Relaxed structures: Fm-3m ZrN(100) on Fd-3m C(100)

5 cells of ZrN(100) on 8 of C(100), with [031] along [001]; the film is strained by −1.7% and −1.7% in the plane and +0.8% along its normal. The learned potential PET-MAD placed the film on the substrate, for up to three pairs of terminations. DFT then relaxed up to 6 Å on each side of the interface, with the rest of the substrate held and the rest of the film rigid, and the same atoms of each slab alone.

The interface (128 C, 16 H, 30 N and 30 Zr atoms), relaxed in r2SCAN+rVV10:
204
Lattice="5.0329 5.0329 0 -5.0329 5.0329 0 0 0 43.2" pbc="T T F"
H -0.246 1.26 7.448
H -2.762 3.776 7.448
H -0.246 3.776 7.448
H 2.271 3.776 7.448
H -2.762 6.293 7.448
H -0.246 6.293 7.448
H 2.271 6.293 7.448
H -0.246 8.809 7.448
H 1.155 1.256 8.213
H -1.362 3.772 8.213
H 1.155 3.772 8.213
H 3.671 3.772 8.213
H -1.362 6.288 8.213
H 1.155 6.288 8.213
H 3.671 6.288 8.213
H 1.154 8.805 8.213
C 0.149 1.259 8.465
C -2.368 3.776 8.465
C 0.149 3.776 8.465
C 2.665 3.776 8.465
C -2.368 6.292 8.465
C 0.148 6.292 8.465
C 2.665 6.292 8.465
C 0.148 8.808 8.465
C -0.005 2.517 9.3
C 2.511 2.517 9.3
C -2.522 5.034 9.3
C -0.005 5.034 9.3
C 2.511 5.034 9.3
C 5.028 5.034 9.3
C -0.005 7.55 9.3
C 2.511 7.55 9.3
C -1.26 2.517 10.199
C 1.257 2.517 10.199
C -3.776 5.033 10.199
C -1.26 5.033 10.199
C 1.256 5.033 10.199
C 3.773 5.033 10.199
C -1.26 7.55 10.199
C 1.256 7.55 10.199
C -1.258 1.258 11.082
C 1.259 1.258 11.082
C -3.774 3.775 11.082
C -1.258 3.775 11.082
C 1.259 3.775 11.082
C 3.775 3.774 11.082
C -1.258 6.291 11.082
C 1.259 6.291 11.082
C 0 1.258 11.97
C -2.517 3.774 11.97
C 0 3.774 11.97
C 2.516 3.774 11.97
C -2.517 6.291 11.97
C 0 6.291 11.97
C 2.516 6.291 11.97
C 0 8.807 11.97
C 0 0 12.856
C -2.517 2.517 12.856
C 0 2.517 12.856
C 2.517 2.517 12.856
C -2.517 5.033 12.856
C 0 5.033 12.856
C 2.517 5.033 12.856
C 0 7.549 12.856
C -1.258 2.517 13.746
C 1.258 2.517 13.746
C -3.775 5.033 13.746
C -1.258 5.033 13.746
C 1.258 5.033 13.746
C 3.775 5.033 13.746
C -1.258 7.549 13.746
C 1.258 7.549 13.746
C -1.258 1.258 14.636
C 1.258 1.258 14.636
C -3.775 3.775 14.636
C -1.258 3.775 14.636
C 1.258 3.775 14.636
C 3.775 3.775 14.636
C -1.258 6.291 14.636
C 1.258 6.291 14.636
C 0 1.258 15.525
C -2.517 3.775 15.525
C 0 3.775 15.525
C 2.517 3.775 15.525
C -2.517 6.291 15.525
C 0 6.291 15.525
C 2.517 6.291 15.525
C 0 8.808 15.525
C 0 0 16.415
C -2.517 2.517 16.415
C 0 2.517 16.415
C 2.517 2.517 16.415
C -2.517 5.033 16.415
C 0 5.033 16.415
C 2.517 5.033 16.415
C 0 7.549 16.415
C -1.258 2.517 17.305
C 1.258 2.517 17.305
C -3.775 5.033 17.305
C -1.258 5.033 17.305
C 1.258 5.033 17.305
C 3.775 5.033 17.305
C -1.258 7.549 17.305
C 1.258 7.549 17.305
C -3.762 3.773 18.195
C -1.273 3.777 18.19
C 1.269 3.779 18.195
C 3.771 3.78 18.195
C -3.763 6.289 18.191
C -1.271 6.292 18.195
C 1.263 6.286 18.195
C 3.766 6.287 18.194
C 0.006 1.253 19.029
C -0.006 3.778 19.026
C -0.005 6.288 19.039
C 0.006 8.81 19.04
C -2.514 3.771 19.14
C 2.527 3.782 19.14
C -2.52 6.295 19.139
C 2.509 6.284 19.139
C -0.001 2.516 19.857
C -5.016 5.037 19.893
C -0.019 5.027 19.891
C 0.001 7.549 19.882
C 2.515 2.536 20.061
C -2.514 5.034 20.068
C 2.515 5.034 20.086
C 2.517 7.53 20.061
C -1.165 2.483 20.848
C 1.163 2.547 20.846
C -3.835 5.048 20.893
C -1.196 5.018 20.895
C 1.145 5.045 20.902
C 3.885 5.02 20.902
C -1.166 7.539 20.877
C 1.166 7.562 20.879
C -0.7 1.25 21.716
C 0.901 1.321 21.658
C -0.9 3.711 21.657
C 0.699 3.781 21.716
C -0.843 6.273 21.724
C 0.834 6.32 21.676
C -0.834 8.78 21.676
C 0.844 8.828 21.724
Zr -0.002 2.516 23.578
Zr -2.977 3.473 23.659
Zr 4.115 4.585 23.679
Zr 0.912 5.481 23.679
Zr -2.061 6.591 23.655
N 2.107 3.533 24.181
N -1.057 4.611 24.224
N -3.982 5.455 24.225
N 2.922 6.532 24.181
N -0.002 7.549 24.213
N -0.002 2.516 26.316
Zr 2.01 3.523 26.285
Zr -1.017 4.526 26.315
Zr -4.021 5.539 26.315
Zr 3.018 6.543 26.286
Zr -0.003 7.549 26.306
N -3.019 3.515 26.376
N 4.027 4.534 26.37
N 1.001 5.531 26.369
N -2.019 6.55 26.378
Zr -0.003 2.516 28.697
Zr -3.022 3.523 28.697
N 2.011 3.523 28.697
N -1.009 4.529 28.697
Zr 4.024 4.529 28.697
N -4.029 5.536 28.697
Zr 1.004 5.536 28.697
Zr -2.016 6.542 28.697
N 3.017 6.542 28.697
N -0.003 7.549 28.697
N -0.003 2.516 31.004
N -3.022 3.523 31.004
Zr 2.011 3.523 31.004
Zr -1.009 4.529 31.004
N 4.024 4.529 31.004
Zr -4.029 5.536 31.004
N 1.004 5.536 31.004
N -2.016 6.542 31.004
Zr 3.017 6.542 31.004
Zr -0.003 7.549 31.004
Zr -0.004 2.515 33.291
Zr -3.024 3.521 33.291
N 2.011 3.521 33.325
N -1.008 4.527 33.325
Zr 4.022 4.528 33.291
N -4.028 5.534 33.325
Zr 1.002 5.534 33.291
Zr -2.018 6.541 33.291
N 3.018 6.541 33.325
N -0.002 7.547 33.325
Zr 2.01 3.522 35.492
Zr -1.009 4.529 35.492
Zr -4.029 5.536 35.492
Zr 3.017 6.542 35.492
Zr -0.003 7.549 35.492
N -0.001 2.515 35.71
N -3.021 3.522 35.71
N 4.026 4.529 35.71
N 1.006 5.535 35.71
N -2.014 6.542 35.71

The strained slab of Fm-3m ZrN(100) alone (30 N and 30 Zr atoms), relaxed in r2SCAN+rVV10:
60
Lattice="5.0329 5.0329 0 -5.0329 5.0329 0 0 0 25.6" pbc="T T F"
N 1.987 3.528 6.988
N -1.033 4.535 6.988
N -4.053 5.541 6.988
N 2.993 6.548 6.988
N -0.026 7.554 6.988
Zr -0.026 2.522 7.142
Zr -3.046 3.528 7.142
Zr 4 4.535 7.142
Zr 0.98 5.541 7.142
Zr -2.039 6.548 7.142
N -0.026 2.522 9.315
N -3.046 3.528 9.315
N 4 4.535 9.315
N 0.98 5.541 9.315
N -2.04 6.548 9.315
Zr 1.987 3.528 9.368
Zr -1.033 4.535 9.368
Zr -4.053 5.541 9.368
Zr 2.993 6.548 9.368
Zr -0.026 7.555 9.368
Zr -0.027 2.522 11.647
Zr -3.046 3.528 11.647
N 1.987 3.528 11.647
N -1.033 4.535 11.647
Zr 4 4.535 11.647
N -4.053 5.541 11.647
Zr 0.98 5.541 11.647
Zr -2.04 6.548 11.647
N 2.993 6.548 11.647
N -0.026 7.555 11.647
N -0.027 2.522 13.954
N -3.046 3.528 13.954
Zr 1.987 3.528 13.954
Zr -1.033 4.535 13.954
N 4 4.535 13.954
Zr -4.053 5.541 13.954
N 0.98 5.541 13.954
N -2.04 6.548 13.954
Zr 2.993 6.548 13.954
Zr -0.026 7.555 13.954
Zr -0.028 2.52 16.241
Zr -3.048 3.527 16.241
Zr 3.998 4.533 16.241
Zr 0.979 5.54 16.241
Zr -2.041 6.546 16.241
N 1.987 3.526 16.275
N -1.032 4.533 16.275
N -4.052 5.539 16.275
N 2.994 6.546 16.275
N -0.026 7.553 16.275
Zr 1.987 3.528 18.442
Zr -1.033 4.534 18.442
Zr -4.053 5.541 18.442
Zr 2.993 6.548 18.442
Zr -0.027 7.554 18.442
N -0.024 2.521 18.66
N -3.044 3.528 18.66
N 4.002 4.534 18.66
N 0.982 5.541 18.66
N -2.038 6.547 18.66
